Relaxed surfaces of Ta3In2C2 (P63/mmc)

Miller indices refer to the conventional cell with roughly a = 3.1 Å, c = 25.3 Å. A slab's termination, or an adsorbate's site, needn't be the most stable one. Unless it was free, the lattice is the bulk crystal's, which may come from another functional.

A (0001) slab with H added as an adsorbate (C16HIn16Ta24), relaxed in r2SCAN with the first 28 atoms held:
57
Lattice="6.3193 0 0 -3.1597 5.4727 0 0 0 37.298" pbc="T T F"
In 0 0 6.106
In 3.16 0 6.106
In -1.58 2.736 6.106
In 1.58 2.736 6.106
Ta 0 1.824 8.586
Ta 3.16 1.824 8.586
Ta -1.58 4.561 8.586
Ta 1.58 4.561 8.586
C 1.58 0.912 9.777
C 4.739 0.912 9.777
C 0 3.648 9.777
C 3.16 3.648 9.777
Ta 0 0 11.096
Ta 3.16 0 11.096
Ta -1.58 2.736 11.096
Ta 1.58 2.736 11.096
C 0 1.824 12.395
C 3.16 1.824 12.395
C -1.58 4.561 12.395
C 1.58 4.561 12.395
Ta 1.58 0.912 13.589
Ta 4.739 0.912 13.589
Ta 0 3.648 13.589
Ta 3.16 3.648 13.589
In 0 0 15.988
In 3.16 0 15.988
In -1.58 2.736 15.988
In 1.58 2.736 15.988
In 0 0 18.814
In 3.16 0 18.812
In -1.58 2.736 18.812
In 1.58 2.736 18.812
Ta 1.58 0.912 21.216
Ta 4.739 0.912 21.216
Ta 0 3.648 21.211
Ta 3.16 3.648 21.216
C 0 1.825 22.399
C 3.16 1.824 22.405
C -1.579 4.56 22.399
C 1.579 4.56 22.399
Ta 0 0 23.716
Ta -1.578 2.738 23.703
Ta 1.578 2.738 23.703
Ta 0 5.47 23.703
C 1.585 0.915 25.017
C 4.734 0.915 25.017
C 0 3.648 25.036
C 3.16 3.642 25.017
Ta 0 1.812 26.221
Ta 3.16 1.824 26.186
Ta -1.591 4.567 26.221
Ta 1.591 4.567 26.221
In -1.548 2.755 28.636
In 1.548 2.755 28.636
In 0 5.436 28.636
In 0 0 28.675
H 0 0 30.399

A (0001) slab with H added as an adsorbate (C16HIn16Ta24), relaxed in r2SCAN with the first 28 atoms held:
57
Lattice="6.3193 0 0 -3.1597 5.4727 0 0 0 37.298" pbc="T T F"
In 0 0 6.106
In 3.16 0 6.106
In -1.58 2.736 6.106
In 1.58 2.736 6.106
Ta 0 1.824 8.586
Ta 3.16 1.824 8.586
Ta -1.58 4.561 8.586
Ta 1.58 4.561 8.586
C 1.58 0.912 9.777
C 4.739 0.912 9.777
C 0 3.648 9.777
C 3.16 3.648 9.777
Ta 0 0 11.096
Ta 3.16 0 11.096
Ta -1.58 2.736 11.096
Ta 1.58 2.736 11.096
C 0 1.824 12.395
C 3.16 1.824 12.395
C -1.58 4.561 12.395
C 1.58 4.561 12.395
Ta 1.58 0.912 13.589
Ta 4.739 0.912 13.589
Ta 0 3.648 13.589
Ta 3.16 3.648 13.589
In 0 0 15.988
In 3.16 0 15.988
In -1.58 2.736 15.988
In 1.58 2.736 15.988
In 1.568 2.73 18.805
In 4.728 2.73 18.805
In -0.013 5.465 18.805
In 3.148 5.466 18.805
Ta 1.567 0.902 21.204
Ta 4.724 0.903 21.205
Ta -0.015 3.642 21.204
Ta 3.145 3.64 21.202
C -0.014 1.816 22.379
C 3.146 1.817 22.387
C -1.595 4.552 22.385
C 1.566 4.552 22.387
Ta 1.565 2.728 23.685
Ta 4.721 2.731 23.691
Ta -0.015 5.464 23.704
Ta 3.145 5.459 23.691
C 1.566 0.91 25.015
C 4.71 0.895 25.006
C -0.009 3.638 25.015
C 3.153 3.644 25.008
Ta -0.032 1.806 26.158
Ta 3.146 1.831 26.196
Ta 1.579 4.545 26.196
Ta -1.574 4.564 26.207
In 1.387 2.625 28.615
In 4.65 2.732 28.688
In 3.111 5.397 28.688
In -0.016 5.464 28.655
H 3.615 3.911 29.93

A (0001) slab with O added as an adsorbate (C16In16OTa24), relaxed in r2SCAN with the first 28 atoms held:
57
Lattice="6.3193 0 0 -3.1597 5.4727 0 0 0 37.298" pbc="T T F"
In 0 0 6.106
In 3.16 0 6.106
In -1.58 2.736 6.106
In 1.58 2.736 6.106
Ta 0 1.824 8.586
Ta 3.16 1.824 8.586
Ta -1.58 4.561 8.586
Ta 1.58 4.561 8.586
C 1.58 0.912 9.777
C 4.739 0.912 9.777
C 0 3.648 9.777
C 3.16 3.648 9.777
Ta 0 0 11.096
Ta 3.16 0 11.096
Ta -1.58 2.736 11.096
Ta 1.58 2.736 11.096
C 0 1.824 12.395
C 3.16 1.824 12.395
C -1.58 4.561 12.395
C 1.58 4.561 12.395
Ta 1.58 0.912 13.589
Ta 4.739 0.912 13.589
Ta 0 3.648 13.589
Ta 3.16 3.648 13.589
In 0 0 15.988
In 3.16 0 15.988
In -1.58 2.736 15.988
In 1.58 2.736 15.988
In 0 0 18.81
In 3.16 0 18.81
In -1.58 2.736 18.808
In 1.58 2.736 18.81
Ta 1.58 0.912 21.209
Ta 4.739 0.913 21.209
Ta -0.001 3.648 21.209
Ta 3.161 3.648 21.209
C 0.001 1.824 22.392
C 3.159 1.824 22.392
C -1.58 4.562 22.392
C 1.58 4.561 22.382
Ta -1.58 2.736 23.702
Ta 1.58 2.739 23.705
Ta 0.002 5.472 23.705
Ta 3.158 5.472 23.705
C 1.58 0.912 25.013
C 4.739 0.907 25.016
C 0.004 3.651 25.016
C 3.155 3.651 25.016
Ta -0.001 1.825 26.187
Ta 3.16 1.825 26.187
Ta -1.58 4.56 26.187
Ta 1.58 4.561 26.205
In 0.01 0.006 28.647
In 3.15 0.006 28.647
In -1.58 2.736 28.622
In 1.58 2.725 28.647
O 1.58 0.912 29.797

A (0001) slab with O added as an adsorbate (C16In16OTa24), relaxed in r2SCAN with the first 28 atoms held:
57
Lattice="6.3193 0 0 -3.1597 5.4727 0 0 0 37.298" pbc="T T F"
In 0 0 6.106
In 3.16 0 6.106
In -1.58 2.736 6.106
In 1.58 2.736 6.106
Ta 0 1.824 8.586
Ta 3.16 1.824 8.586
Ta -1.58 4.561 8.586
Ta 1.58 4.561 8.586
C 1.58 0.912 9.777
C 4.739 0.912 9.777
C 0 3.648 9.777
C 3.16 3.648 9.777
Ta 0 0 11.096
Ta 3.16 0 11.096
Ta -1.58 2.736 11.096
Ta 1.58 2.736 11.096
C 0 1.824 12.395
C 3.16 1.824 12.395
C -1.58 4.561 12.395
C 1.58 4.561 12.395
Ta 1.58 0.912 13.589
Ta 4.739 0.912 13.589
Ta 0 3.648 13.589
Ta 3.16 3.648 13.589
In 0 0 15.988
In 3.16 0 15.988
In -1.58 2.736 15.988
In 1.58 2.736 15.988
In 0 0.001 18.81
In 3.16 0 18.813
In -1.579 2.736 18.81
In 1.579 2.736 18.81
Ta 1.579 0.913 21.212
Ta 4.74 0.913 21.212
Ta 0 3.648 21.212
Ta 3.16 3.648 21.207
C 0 1.824 22.396
C 3.16 1.824 22.394
C -1.579 4.561 22.394
C 1.579 4.561 22.394
Ta 3.16 0 23.71
Ta 1.582 2.738 23.698
Ta 4.737 2.738 23.698
Ta 3.16 5.47 23.698
C 1.583 0.911 25.022
C 4.737 0.911 25.022
C 3.16 3.648 25.006
C 0 3.652 25.022
Ta 0 1.824 26.183
Ta 3.16 1.824 26.206
Ta -1.58 4.561 26.206
Ta 1.58 4.561 26.206
In 3.16 0 28.672
In 1.635 2.768 28.674
In 4.684 2.768 28.674
In 3.16 5.409 28.674
O 0 1.824 29.707
